Relaxed structures: In0.625Ga0.375As0.6875P0.3125/In0.5Al0.5As0.375P0.625 on In0.5Al0.5As0.375P0.625(001)

Each layer is strained to the substrate's lattice, and an alloy is one quasirandom cell.

Bulk In0.625Ga0.375As0.6875P0.3125, strained in its (001) plane (11 As, 6 Ga, 10 In and 5 P atoms), relaxed in r2SCAN+rVV10:
32
Lattice="8.1317 0 0 0 8.1317 0 0 0 11.9343" pbc="T T T"
Ga 4.064 4.158 0.616
In 4.06 8.046 0.65
Ga 8.131 4.101 0.669
Ga 0.007 8.09 0.689
As 2.04 4.1 2.029
As 6.09 4.1 2.029
As 1.932 8.109 2.151
As 6.201 8.109 2.151
In 2.003 2.072 3.683
In 6.135 2.078 3.693
In 1.956 6.066 3.723
In 6.184 6.059 3.733
As 4.065 6.109 5.198
As 4.063 2.016 5.261
P 0.012 6.001 5.327
As 0.011 2.138 5.383
In 4.022 4.098 6.804
Ga 0.047 4.157 6.784
In 0.002 8.053 6.823
In 4.065 8.089 6.851
P 1.924 4.181 8.238
As 6.205 4.172 8.232
P 2.03 8.018 8.351
P 6.101 8.011 8.351
In 6.139 2.02 9.698
In 1.986 2.065 9.661
Ga 2.038 6.065 9.704
Ga 6.083 6.097 9.743
P 4.054 6.003 11.037
As 0.004 6.101 11.15
As 4.053 2.131 11.211
As 0.008 2.022 11.324

A superlattice of the two layers (10 Al, 25 As, 9 Ga, 29 In and 23 P atoms), relaxed in r2SCAN:
96
Lattice="8.1317 0 0 0 8.1317 0 0 0 35.09" pbc="T T T"
Ga 0.035 8.127 0.643
Ga 0.031 4.063 0.655
Ga 4.053 4.084 0.693
In 4.057 8.108 0.758
As 6.123 4.075 2.028
As 2.026 4.05 2.075
As 6.253 8.121 2.148
As 1.899 0.008 2.185
In 1.984 2.064 3.747
In 6.163 2.075 3.705
In 1.948 6.061 3.707
In 6.202 6.053 3.707
As 4.072 6.11 5.165
As 4.081 2.011 5.261
P 0.013 5.997 5.319
As 8.131 2.134 5.424
In 4.027 4.106 6.784
Ga 0.045 4.166 6.785
In -0.001 8.04 6.82
In 4.069 8.078 6.836
P 1.926 4.185 8.219
As 6.204 4.178 8.219
P 2.032 8.016 8.333
P 6.1 8.008 8.338
In 1.977 2.067 9.637
In 6.142 2.022 9.674
Ga 2.033 6.067 9.68
Ga 6.086 6.099 9.721
P 4.054 5.998 10.989
As -0.001 6.108 11.132
As 4.051 2.144 11.168
As 0.004 2.018 11.31
Ga 4.063 4.168 12.505
In 4.06 8.045 12.504
Ga 8.123 4.107 12.577
Ga 8.13 8.087 12.622
As 2.044 4.124 13.913
As 6.075 4.115 13.93
As 1.969 8.098 14.029
As 6.153 8.109 14.045
In 2.048 2.077 15.519
In 6.065 2.083 15.573
In 1.994 6.076 15.626
In 6.126 6.072 15.642
As 0.018 2.045 17.118
P 0.003 6.098 17.15
As 4.026 2.127 17.206
As 4.05 6.019 17.204
In 0.056 4.109 18.676
Al 3.997 4.083 18.66
In 0.025 8.098 18.684
In 4.033 8.129 18.72
As 5.984 4.063 20.054
P 2.143 4.169 20.133
P 6.107 0.007 20.157
P 2.018 8.045 20.262
In 2.052 2.083 21.608
Al 2.061 6.067 21.577
In 6.06 6.112 21.642
In 6.072 2.024 21.653
P 0.117 5.988 22.948
P 0.006 2.137 23.1
P 3.932 6.103 23.054
P 4.048 2.032 23.176
Al 4.066 4.1 24.377
Al 8.123 4.112 24.391
In 0.079 8.083 24.413
Al 3.987 8.102 24.38
P 6.083 4.188 25.658
As 2.041 4.072 25.778
As 5.976 8.018 25.769
P 2.166 8.118 25.878
Al 2.078 2.007 27.135
In 6.053 2.107 27.145
Al 6.013 6.023 27.162
Al 2.114 6.111 27.166
As 0.001 6.117 28.407
As 0.114 1.999 28.539
P 4.055 5.987 28.554
As 3.942 2.131 28.685
In 0.101 4.107 30.028
Al 3.979 4.149 30.06
In 4.047 8.046 30.075
In 0.03 8.074 30.116
As 6.022 4.079 31.39
P 2.128 4.201 31.549
P 6.093 8.117 31.547
P 2.052 8.003 31.651
In 6.094 2.044 32.994
In 2.061 2.063 32.957
Al 2.048 6.071 33.02
In 6.112 6.085 33.027
P 3.975 6.009 34.407
P 0.113 6.084 34.431
P 0.021 2.038 34.468
P 4.067 2.118 34.483
